Relaxed structures: amorphous Ta52Ba19Ti17Nb12 oxide

A learned potential made each cell by melting and quenching, and DFT then relaxed it at 0 K.

A cell of the glass, with its volume free (Ba6Nb4O66Ta16Ti5), relaxed in r2SCAN+rVV10:
97
Lattice="11.3329 0 0 0 11.3329 0 0 0 11.3329" pbc="T T T"
O 6.195 10.326 0.101
O 11.104 2.843 0.279
Ta 3.383 3.678 0.276
Ta 1.154 1.478 0.445
Ta 4.884 0.34 0.641
O 9.835 10.269 0.667
O 2.798 0.353 0.82
O 4.698 2.279 0.818
O 6.823 3.968 0.763
O 7.762 6.889 0.792
O 11.057 5.681 1.082
Ta 6 6.086 1.209
O 4.357 4.998 1.29
O 5.091 7.622 1.411
O 6.612 1.007 1.568
O 1.175 9.491 1.737
O 2.287 2.92 1.805
Ba 2.395 7.032 1.889
O 0.595 0.613 2.017
Ti 6.303 2.726 2.072
O 4.416 10.626 2.159
Ta 10.666 10.133 2.258
Ba 6.906 9.362 2.533
Ta 2.395 10.736 2.592
O 9.419 0.228 3.014
O 6.559 5.602 3.029
Ba 9.568 6.275 3.029
O 9.65 8.781 2.955
O 7.648 2.681 3.349
O 4.918 2.923 3.338
O 3.067 9.192 3.64
O 2.733 0.987 3.72
Ta 3.123 2.854 3.671
O 2.625 4.758 3.843
O 0.751 7.349 3.775
O 0.819 10.577 4.033
Ta 8.48 1.227 4.236
O 5.013 7.573 4.274
O 7.019 11.243 4.476
Ti 6.112 6.236 4.691
O 7.534 7.548 4.808
O 9.913 2.298 4.923
Ti 3.88 8.816 5.194
O 3.237 3.088 5.594
Ta 0.791 7.423 5.578
O 10.169 7.369 5.587
Ta 2.953 5.046 5.773
O 0.872 5.404 5.788
O 4.809 5.407 5.801
O 2.853 7.208 5.803
Ta 1.352 10.982 5.798
O 0.907 1.524 5.942
O 7.594 5.42 5.926
O 5.611 9.501 5.857
O 3.187 10.474 5.914
O 8.537 0.661 6.18
O 0.938 9.141 6.278
Nb 7.115 10.481 6.315
Ta 8.517 7.221 6.413
Ta 10.383 1.713 6.708
O 8.296 9.115 6.807
O 10.847 11.084 6.761
O 8.816 2.972 7.268
O 9.787 5.601 7.361
O 0.005 3.222 7.569
Nb 8.069 4.549 7.639
O 2.44 4.712 7.609
Ti 0.32 4.953 7.6
O 0.819 7.005 7.794
O 6.443 11.048 8.008
Ba 3.417 2.007 8.104
O 6.278 4.019 8.108
O 7.625 6.753 8.119
O 1.732 11.295 8.052
O 10.105 1.066 8.666
Nb 0.065 10.986 8.736
O 4.574 8.83 8.996
O 10.854 9.218 8.989
Ba 3.589 6.517 9.16
O 0.102 5.308 9.512
Nb 0.094 7.452 9.475
Ta 5.76 10.05 9.52
O 8.172 4.746 9.68
O 7.252 8.732 9.817
O 4.46 3.921 10.015
O 4.498 0.144 10.06
O 6.785 2.056 10.076
Ta 6.429 3.817 10.05
Ta 7.807 6.987 10.116
O 9.656 7.149 10.203
O 0.419 0.281 10.546
O 2.31 2.451 10.5
O 6.027 6.005 10.489
O 1.51 7.667 10.531
Ba 8.924 1.125 11.132
Ti 0.292 4.619 11.222
O 2.102 5.069 11.283

A cell of the glass, with its volume free (Ba6Nb3O68Ta17Ti6), relaxed in r2SCAN+rVV10:
100
Lattice="11.1315 0 0 0 11.1315 0 0 0 11.1315" pbc="T T T"
O 0.075 2.334 0.08
O 8.823 3.321 0.068
Ta 8.793 10.018 0.094
O 7.04 10.773 0.159
O 11.025 7.731 0.512
O 1.786 10.356 0.519
Ti 0.569 5.892 0.635
O 6.31 7.639 0.743
O 1.821 4.388 0.78
O 4.208 6.018 1.231
O 10.376 10.976 1.22
Ti 5.716 0.226 1.343
Nb 9.436 1.869 1.305
O 6.134 2.109 1.252
O 6.581 4.57 1.256
Ta 8.488 5.019 1.301
O 2.194 1.694 1.415
O 8.677 9.065 1.714
O 10.385 5.222 1.758
Ba 3.547 8.577 1.914
Ta 0.939 0.219 1.982
O 1.651 6.548 2.009
Ta 3.044 5.117 2.191
O 8.254 0.681 2.317
Ta 7.036 8.131 2.439
O 6.091 9.863 2.37
O 10.829 1.919 2.512
O 8.446 3.382 2.534
O 4.324 3.518 2.549
O 8.153 6.475 2.502
O 4.287 0.612 2.556
Ti 6.39 3.322 2.894
O 1.418 9.809 3.074
Ta 3.227 1.988 3.288
O 5.526 7.563 3.457
Ba 10.67 7.712 3.46
O 1.619 0.987 3.796
O 2.156 3.74 3.781
O 3.338 6.1 3.908
Ti 8.673 10.871 3.882
O 6.267 4.839 4.014
O 6.533 2.148 4.184
O 8.008 8.73 4.164
O 10.38 10.332 4.232
Ba 10.282 3.647 4.523
Ti 5.173 6.087 4.64
O 9.15 1.308 4.837
O 0.757 5.842 4.853
O 3.93 1.836 4.987
Ta 1.059 10.464 5.09
O 7.279 10.88 5.112
Ta 2.234 4.934 5.38
O 2.968 10.543 5.553
O 1.007 8.791 5.741
Ta 6.807 8.965 5.757
Ta 7.578 1.729 5.853
O 4.159 5.062 5.903
O 7.997 3.492 6.018
O 5.923 7.183 5.97
O 1.268 3.448 6.345
O 5.295 9.953 6.391
Nb 4.149 0.614 6.493
O 0.719 0.616 6.587
O 5.821 1.471 6.792
O 2.134 5.925 7.216
Ba 3.388 8.27 7.18
O 7.856 9.064 7.157
O 3.107 1.873 7.433
Ba 6.054 4.431 7.499
O 10.592 5.194 7.615
Ta 1.211 2.092 7.685
O 8.215 1.305 7.76
O 7.665 6.608 8.399
O 3.859 10.813 8.364
O 10.582 2.281 8.5
O 8.488 4.097 8.68
Ta 1.061 5.409 8.675
O 10.619 7.398 8.759
Ba 6.454 10.616 8.807
Ta 9.285 5.792 8.94
O 1.689 3.679 9.088
Ta 8.831 2.298 9.242
O 5.296 8.067 9.181
O 2.068 9.193 9.337
O 1.867 1.187 9.579
O 6.634 2.509 9.641
O 5.829 5.271 10.004
Ta 6.588 7.123 10.025
Nb 0.379 8.452 9.992
O 10.368 9.877 9.976
Ta 2.892 10.803 10.008
O 1.672 6.603 10.067
O 8.006 8.673 10.149
O 10.751 5.168 10.178
O 8.971 0.906 10.596
O 3.939 3.035 10.721
O 8.421 6.021 10.786
Ta 5.69 3.486 10.923
Ti 1.736 2.721 10.97
O 4.433 10.82 11.116

A cell of the glass, with its volume free (Ba6Nb4O66Ta16Ti5), relaxed in r2SCAN+rVV10:
97
Lattice="11.051 0 0 0 11.051 0 0 0 11.051" pbc="T T T"
O 6.101 6.392 0.021
Nb 2.512 10.615 0.103
O 0.083 2.926 0.229
O 0.619 10.831 0.382
O 7.552 4.173 0.51
O 8.628 9.164 0.453
O 2.583 3.55 0.818
Ta 9.507 4.143 0.756
O 1.486 5.897 0.785
O 1.866 8.742 0.96
O 9.074 6.051 1.067
Ta 10.535 1.118 1.157
O 3.309 0.736 1.293
Ba 6.682 1.4 1.301
Ta 7.184 6.008 1.419
O 9.058 2.387 1.538
O 5.527 9.43 1.529
O 4.085 7.139 1.572
Nb 2.29 7.223 1.864
Nb 2.757 2.497 2.31
Ta 8.749 9.135 2.254
O 9.586 11 2.28
O 0.909 1.75 2.374
O 10.437 4.405 2.411
O 10.427 8.27 2.449
O 4.73 2.821 2.478
O 7.509 7.574 2.537
O 6.186 5.212 2.8
O 3.39 9.502 3.292
Ta 5.351 9.761 3.311
O 7.353 10.242 3.332
O 2.681 3.826 3.608
O 1.443 7.148 3.577
Ti 4.961 4.163 3.781
O 5.319 0.568 3.873
O 0.628 10.148 3.957
Ti 10.405 4.923 4.133
O 2.751 1.108 4.393
Ta 0.06 8.27 4.418
O 9.223 9.097 4.439
O 9.926 6.589 4.555
Ti 2.361 10.231 4.583
O 4.13 5.57 4.679
O 5.627 8.483 4.738
O 8.451 1.496 4.816
O 6.575 3.764 4.755
Ba 0.158 1.76 5.008
O 0.835 4.534 4.95
Ba 7.231 6.498 5.072
Ta 8.401 10.693 5.145
O 9.332 3.926 5.282
O 4.222 3.169 5.357
Ta 4.393 1.306 5.475
O 1.728 8.783 5.603
Ta 2.695 4.656 5.689
O 4.03 10.365 5.765
Ta 7.729 3.04 6.034
O 6.91 10.406 6.168
O 10.582 8.193 6.403
O 6.146 1.799 6.478
O 1.805 6.157 6.512
O 9.789 10.825 6.472
O 1.949 3.066 6.625
Ta 5.252 9.063 6.622
O 1.528 0.066 6.804
O 3.991 7.843 7.105
O 7.59 4.445 7.256
O 6.765 7.988 7.268
Ta 0.691 9.412 7.285
O 3.83 1.389 7.351
O 3.785 5.033 7.456
Ba 10.3 5.638 7.548
O 8.305 1.782 7.666
Ta 2.065 1.708 8.034
Nb 6.474 0.728 8.137
O 0.048 1.784 8.085
O 5.312 10.297 8.133
Ta 2.88 6.597 8.159
O 1.637 8.258 8.395
Ta 9.679 0.634 8.577
O 7.943 10.543 8.702
Ti 7.624 8.614 8.812
O 10.682 10.038 8.782
O 8.881 7.429 8.937
Ba 5.785 4.538 9.209
O 1.49 5.679 9.176
O 2.169 3.143 9.33
O 2.355 0.466 9.524
O 6.108 1.74 9.572
O 3.989 6.856 9.701
O 6.314 8.588 10.016
O 10.409 4.874 10.2
O 9.548 0.999 10.393
O 3.811 9.436 10.513
Ta 1.289 4.313 10.558
Ba 10.725 7.859 10.703
Ti 4.893 8.028 10.961

A cell of the glass, with its volume free (Ba6Nb4O66Ta16Ti5), relaxed in r2SCAN+rVV10:
97
Lattice="11.2773 0 0 0 11.2773 0 0 0 11.2773" pbc="T T T"
O 9.628 1.089 0.119
O 2.481 2.344 0.274
O 9.098 5.306 0.358
Nb 7.873 1.093 0.514
O 5.71 9.655 0.521
O 1.986 6.41 0.747
Nb 4.485 2.699 0.833
O 8.008 8.263 0.882
O 6.479 2.645 1.024
O 4.378 0.821 1.087
O 3.412 8.367 1.083
Nb 4.061 10.138 1.114
O 11.121 3.699 1.218
O 1.943 10.978 1.341
O 10.198 10.095 1.363
O 3.948 4.398 1.589
O 10.262 7.33 1.62
O 8.619 2.294 2.169
O 7.007 0.461 2.282
Ti 2.3 7.081 2.353
Ta 9.135 8.642 2.414
Ta 0.504 10.481 2.448
O 11.069 0.957 2.751
O 1.241 8.633 2.796
Ba 1.67 3.004 2.914
O 6.601 4.501 2.925
Ba 9.622 5.127 2.996
O 4.066 6.561 3.007
Ta 6.752 2.557 3.133
O 4.763 2.761 3.125
O 4.486 10.233 3.053
Ta 4.691 4.846 3.429
O 1.377 5.848 3.356
O 7.584 9.467 3.449
O 8.524 7.317 3.7
O 10.383 9.395 3.721
Ta 9.642 1.776 3.799
Ta 6.127 10.74 3.803
O 1.306 10.693 4.273
O 10.711 3.09 4.41
O 6.066 1.191 4.522
O 8.073 2.809 4.5
O 3.165 4.564 4.604
Ta 0.608 8.634 4.874
O 9.433 0.371 5.033
O 2.335 8.008 5.103
O 11.245 6.948 5.211
Ta 7.558 8.194 5.199
O 2.012 1.903 5.334
O 5.624 4.595 5.276
Ta 1.818 5.856 5.354
O 6.221 9.831 5.449
O 5.927 7.354 5.658
Ta 1.345 0.357 5.993
O 8.194 6.51 6.096
O 0.847 4.685 6.269
O 8.712 9.213 6.309
O 0.083 9.78 6.359
Ba 4.386 2.123 6.5
Ta 6.599 5.554 6.553
O 2.973 6.401 6.831
Ta 9.622 10.846 6.841
O 2.816 11.041 6.846
O 11.066 0.922 7.064
O 8.01 0.622 7.236
Ba 10.047 3.479 7.184
Ba 4.315 9.041 7.238
O 7.451 4.212 7.487
O 3.366 4.002 8.014
O 5.502 6.044 8.09
O 5.481 0.356 8.177
Ti 3.699 5.823 8.347
Ta 7.11 0.045 8.832
O 9.413 10.626 8.775
O 6.573 9.383 9.01
O 2.61 1.574 9.076
O 3.246 7.522 9.303
Ti 2.752 3.412 9.638
O 0.98 3.768 9.706
O 9.459 3.383 9.758
O 8.072 7.167 9.871
O 7.184 1.562 10.034
Ba 7.019 4.478 10.071
O 10.97 6.099 10.093
O 3.402 5.21 10.192
O 4.698 3.028 10.326
O 0.463 11.275 10.258
O 10.343 8.797 10.479
O 3.376 10.466 10.504
Ti 10.025 10.581 10.538
Ta 2.18 0.612 10.616
Ta 6.771 8.428 10.652
Ta 10.701 4.244 10.794
Ti 3.477 6.918 10.95
O 5.456 7.131 10.898
O 7.923 10.576 10.888
Nb 9.67 7.075 10.977

A cell of the glass, with its volume free (Ba6Nb4O68Ta16Ti6), relaxed in r2SCAN+rVV10:
100
Lattice="11.386 0 0 0 11.386 0 0 0 11.386" pbc="T T T"
O 5.819 2.054 0.046
O 2.197 10.769 0.529
O 2.199 5.907 0.584
O 8.523 8.132 0.711
O 7.681 11.306 0.751
O 3.688 8.234 0.864
O 5.278 10.429 0.883
O 10.965 3.747 1.062
Ti 8.892 9.925 1.117
O 10.67 10.45 1.363
O 4.45 4.692 1.569
Ba 6.367 6.913 1.625
Ti 5.34 3.13 1.654
O 2.035 3.326 1.659
O 7.208 3.271 1.853
O 3.99 1.823 2.146
Ta 1.002 10.523 2.072
Ta 2.59 5.122 2.245
O 1.479 8.723 2.235
O 1.227 1.075 2.518
O 9.025 4.788 2.619
O 10.03 2.077 2.938
Ta 10.698 3.969 2.905
O 8.362 9.856 2.909
O 0.76 5.306 3.045
Nb 3.31 8.559 3.14
Ba 5.866 0.156 3.182
O 3.212 6.64 3.22
O 5.076 8.867 3.201
O 2.855 10.552 3.398
Nb 2.627 2.099 3.469
O 5.597 3.173 3.573
Ta 7.601 3.814 3.709
O 6.551 5.422 3.824
O 3.094 3.964 3.932
O 7.62 7.508 3.951
O 0.282 10.626 3.994
Nb 11.114 1.189 4.218
O 0.563 3.004 4.216
O 7.607 1.97 4.441
O 4.028 1.458 4.684
Ta 8.086 9.163 4.653
O 9.27 4.007 4.915
O 2.643 8.586 4.987
O 1.638 1.037 5.105
Ti 4.985 4.198 5.069
O 7.282 10.844 5.119
Ta 2.045 10.453 5.3
O 4.636 5.937 5.401
O 9.85 0.94 5.485
Ba 1.801 6.035 5.563
Nb 6.572 6.628 5.59
O 9.733 8.966 5.557
O 6.714 4.161 5.837
O 6.583 8.552 5.843
Ta 7.846 1.085 6.119
O 8.296 6.218 6.204
Ti 4.186 1.386 6.511
O 4.013 3.394 6.459
O 3.437 10.952 6.531
O 0.823 9.888 6.588
O 5.939 1.131 6.784
Ta 8.736 4.41 6.782
O 8.43 2.549 7.188
Ta 10.527 8.97 7.28
O 8.515 11.112 7.344
O 10.459 4.808 7.456
O 6.004 6.675 7.489
O 0.021 7.332 7.458
O 1.929 4.901 7.931
Ba 5.601 9.322 8.042
O 3.139 1.819 8.077
O 9.02 8.587 8.348
Ta 3.308 3.704 8.418
O 7.81 4.848 8.496
O 10.803 10.434 8.572
O 5.051 4.242 8.788
Ta 0.011 5.796 8.886
Ba 1.744 11.305 9.069
Ta 6.265 5.702 9.24
Ta 9.055 11.137 9.167
O 7.067 11.018 9.506
O 1.364 6.899 9.691
O 9.367 1.38 9.801
O 6.989 7.592 9.833
O 4.394 6.487 9.898
O 9.934 6.521 9.851
O 3.094 8.979 9.876
O 0.12 4.265 9.984
O 4.457 11.158 10.057
O 2.733 3.495 10.224
Ti 8.708 7.942 10.185
O 9.221 9.788 10.567
Ta 2.941 7.21 10.688
O 0.758 1.539 10.86
Ta 6.114 0.266 11.018
Ba 8.708 3.589 10.997
O 6.727 5.221 10.974
Ta 1.134 3.205 11.281
Ti 3.711 9.995 11.361

A cell of the glass, with its volume free (Ba6Nb4O66Ta16Ti5), relaxed in r2SCAN+rVV10:
97
Lattice="11.3124 0 0 0 11.3124 0 0 0 11.3124" pbc="T T T"
Ta 4.263 8.919 0.023
O 10.204 1.556 0.503
Ta 0.909 1.6 0.636
O 4.881 5.02 0.64
Ba 7.352 6.407 0.556
O 3.07 7.507 0.709
O 6.182 1.853 0.845
O 7.356 10.72 0.835
O 0.582 3.418 1.049
O 10.435 7.825 1.043
O 2.812 1.953 1.12
O 2.903 10.075 1.19
Ta 3.36 5.822 1.5
O 5.346 8.834 1.617
O 1.196 6.052 1.738
O 0.846 0.289 2.032
O 7.7 4.058 2.204
O 9.588 10.317 2.423
Nb 6.715 2.483 2.504
O 2.759 4.317 2.594
O 10.072 5.549 2.567
Ta 11.158 7.27 2.597
Nb 7.818 10.302 2.626
Ta 3.194 2.302 2.913
Ta 0.668 4.298 2.901
O 4.517 6.608 2.895
O 7.449 8.355 2.852
Ta 2.213 10.257 2.853
O 7.741 1.007 2.984
O 1.021 8.731 2.998
O 5.013 2.847 3.29
O 3.334 0.518 3.434
O 10.37 3.272 3.438
Ta 5.198 8.358 3.414
O 5.864 10.395 3.561
O 1.501 2.639 3.752
Ta 8.899 4.568 3.787
O 3.512 9.073 3.783
O 0.755 5.674 4.158
O 7.974 6.164 4.237
O 10.041 7.855 4.158
Ba 10.523 0.829 4.283
O 7.659 3.11 4.438
O 8.138 10.059 4.699
Ta 8.212 8.038 4.79
O 1.507 10.76 4.868
O 6.166 8.243 5.126
Ti 6.197 10.772 5.303
O 6.012 1.256 5.415
O 9.657 4.518 5.615
Ba 0.876 7.396 6.022
O 4.521 10.432 6.028
Ta 6.791 2.861 6.115
Ta 2.689 10.992 6.304
O 6.794 4.746 6.392
O 3.177 1.539 6.568
O 8.532 7.931 6.638
O 10.992 2.16 6.826
O 7.209 10.678 6.987
O 2.362 9.238 7.187
O 8.086 2.198 7.264
O 5.203 3.139 7.292
Nb 10.43 4.007 7.26
O 0.613 4.91 7.349
O 1.103 0.03 7.574
O 10.744 7.248 8.043
Ta 5.924 5.078 8.121
Ba 5.431 8.899 8.134
Ta 4.193 1.681 8.248
Ta 7.83 0.455 8.349
O 9.122 5.02 8.343
O 6.833 6.687 8.277
Ta 8.951 6.937 8.293
Ti 11.29 1.19 8.371
O 9.753 0.227 8.527
O 3.452 11.265 8.509
O 4.156 5.499 8.644
O 5.911 1.063 8.799
Ti 1.953 9.948 8.916
O 10.6 2.935 9.173
O 3.58 2.776 9.616
O 6.167 4.263 9.737
O 3.174 8.863 9.707
O 0.541 9.341 9.696
O 7.427 10.491 9.657
O 8.836 7.626 9.98
O 0.969 0.994 10.143
O 7.942 1.709 10.087
Ti 4.123 4.463 10.266
Ba 0.678 6.744 10.372
O 5.548 7.892 10.524
Nb 9.381 2.801 10.633
Ti 6.405 0.378 10.918
O 4.93 10.751 10.859
O 2.627 5.072 11.002
Ba 9.779 10.014 11.011
O 9.048 4.423 11.214
